Relaxed structures: Au

In pure Au, one Au atom in 32 was replaced by Fe or Sb. All runs used one cell of 32 atoms, in which the atoms and the lattice relaxed.

Au (Im-3m), relaxed in r2SCAN+rVV10:
{"group": "Im-3m", "cell": {"a": 3.259}, "sites": [["Au", "2a", 0, 0, 0]]}

Fe substituting for Au in Au (Im-3m), 1 in 32, spin-polarized, relaxed in r2SCAN:
{"group": "Fm-3m", "cell": {"a": 13.082}, "sites": [["Au", "4b", 0, 0, 0.5], ["Au", "8c", 0.25, 0.25, 0.25], ["Au", "24d", 0, 0.25, 0.25], ["Au", "24e", 0, 0, 0.2508], ["Au", "32f", 0.1214, 0.1214, 0.1214], ["Au", "32f", 0.1252, 0.1252, 0.3748], ["Fe", "4a", 0, 0, 0]]}

Fe substituting for Au in Au (Im-3m), 1 in 32, spin-polarized, relaxed in PBEsol:
{"group": "Fm-3m", "cell": {"a": 12.944}, "sites": [["Au", "4b", 0, 0, 0.5], ["Au", "8c", 0.25, 0.25, 0.25], ["Au", "24d", 0, 0.25, 0.25], ["Au", "24e", 0, 0, 0.2503], ["Au", "32f", 0.1219, 0.1219, 0.1219], ["Au", "32f", 0.1251, 0.1251, 0.3749], ["Fe", "4a", 0, 0, 0]]}

Fe substituting for Au in Au (Im-3m), 1 in 32, spin-polarized, relaxed in r2SCAN+rVV10:
{"group": "Fm-3m", "cell": {"a": 13.005}, "sites": [["Au", "4b", 0, 0, 0.5], ["Au", "8c", 0.25, 0.25, 0.25], ["Au", "24d", 0, 0.25, 0.25], ["Au", "24e", 0, 0, 0.2508], ["Au", "32f", 0.1216, 0.1216, 0.1216], ["Au", "32f", 0.1252, 0.1252, 0.3748], ["Fe", "4a", 0, 0, 0]]}

Sb substituting for Au in Au (Im-3m), 1 in 32, relaxed in r2SCAN:
{"group": "Fm-3m", "cell": {"a": 13.163}, "sites": [["Au", "4b", 0, 0, 0.5], ["Au", "8c", 0.25, 0.25, 0.25], ["Au", "24d", 0, 0.25, 0.25], ["Au", "24e", 0, 0, 0.2529], ["Au", "32f", 0.1252, 0.1252, 0.3748], ["Au", "32f", 0.1265, 0.1265, 0.1265], ["Sb", "4a", 0, 0, 0]]}

Sb substituting for Au in Au (Im-3m), 1 in 32, relaxed in PBEsol:
{"group": "Fm-3m", "cell": {"a": 13.025}, "sites": [["Au", "4b", 0, 0, 0.5], ["Au", "8c", 0.25, 0.25, 0.25], ["Au", "24d", 0, 0.25, 0.25], ["Au", "24e", 0, 0, 0.2523], ["Au", "32f", 0.1251, 0.1251, 0.3749], ["Au", "32f", 0.1265, 0.1265, 0.1265], ["Sb", "4a", 0, 0, 0]]}

Sb substituting for Au in Au (Im-3m), 1 in 32, relaxed in r2SCAN+rVV10:
{"group": "Fm-3m", "cell": {"a": 13.084}, "sites": [["Au", "4b", 0, 0, 0.5], ["Au", "8c", 0.25, 0.25, 0.25], ["Au", "24d", 0, 0.25, 0.25], ["Au", "24e", 0, 0, 0.2528], ["Au", "32f", 0.1252, 0.1252, 0.3748], ["Au", "32f", 0.1264, 0.1264, 0.1264], ["Sb", "4a", 0, 0, 0]]}
